Relaxed point defects in CdTe (P63mc)

Each is one defect in a periodic cell, named by the atoms that it adds and removes. Nearby atoms may have rearranged, and its site needn't be the most stable one. Unless it was free, the lattice is the bulk crystal's, which may come from another functional.

One interstitial Si atom (Cd32SiTe32), relaxed in r2SCAN+rVV10 with the lattice free:
65
Lattice="4.6064 7.9731 -0.0934 4.6143 -7.9778 -0.0211 0.374 0.1354 -30.3609" pbc="T T T"
Cd 7.439 -1.122 -30.32
Cd 2.844 -2.428 -30.008
Si 4.162 -4.59 -29.582
Te 4.67 2.754 -27.686
Te 6.927 -1.426 -27.546
Te 2.364 -1.219 -27.47
Te 4.476 -5.422 -27.173
Cd 2.44 1.457 -26.604
Cd 4.722 5.372 -26.57
Cd 4.56 -2.644 -26.452
Cd 6.685 1.186 -26.503
Te 6.911 1.328 -23.698
Te 2.358 1.38 -23.749
Te 4.685 5.335 -23.743
Te 4.687 -2.622 -23.644
Cd 4.66 -5.309 -22.775
Cd 2.377 -1.266 -22.745
Cd 7.025 -1.32 -22.742
Cd 4.636 2.696 -22.726
Te 4.704 -5.285 -19.939
Te 2.405 -1.275 -19.915
Te 7.023 -1.302 -19.926
Te 4.698 2.706 -19.913
Cd 4.709 -2.624 -18.988
Cd 2.397 1.378 -18.951
Cd 7.026 1.373 -19.022
Cd 4.738 5.374 -18.986
Te 4.747 -2.596 -16.16
Te 7.064 1.392 -16.197
Te 4.759 5.385 -16.166
Te 2.437 1.386 -16.131
Cd 4.768 -5.243 -15.18
Cd 7.064 -1.266 -15.242
Cd 4.761 2.717 -15.243
Cd 2.471 -1.264 -15.145
Te 4.816 -5.228 -12.358
Te 7.1 -1.248 -12.417
Te 4.796 2.721 -12.421
Te 2.501 -1.255 -12.321
Cd 7.123 1.421 -11.496
Cd 4.793 5.381 -11.491
Cd 4.825 -2.574 -11.385
Cd 2.51 1.418 -11.397
Te 7.157 1.456 -8.671
Te 4.799 5.355 -8.668
Te 4.87 -2.548 -8.563
Te 2.537 1.438 -8.573
Cd 2.496 -1.253 -7.728
Cd 7.203 -1.18 -7.693
Cd 4.852 -5.215 -7.6
Cd 4.87 2.724 -7.613
Te 2.471 -1.281 -4.919
Te 7.266 -1.098 -4.866
Te 4.974 -5.203 -4.774
Te 4.949 2.715 -4.779
Cd 4.91 -2.454 -4.168
Cd 4.835 5.387 -3.86
Cd 2.678 1.331 -3.85
Cd 7.312 1.526 -3.734
Te 4.757 -1.947 -1.411
Te 2.342 0.98 -1.122
Te 4.575 5.201 -1.032
Te 7.124 1.47 -0.796
Cd 5.795 -4.538 -0.746
Cd 4.518 2.432 -0.24
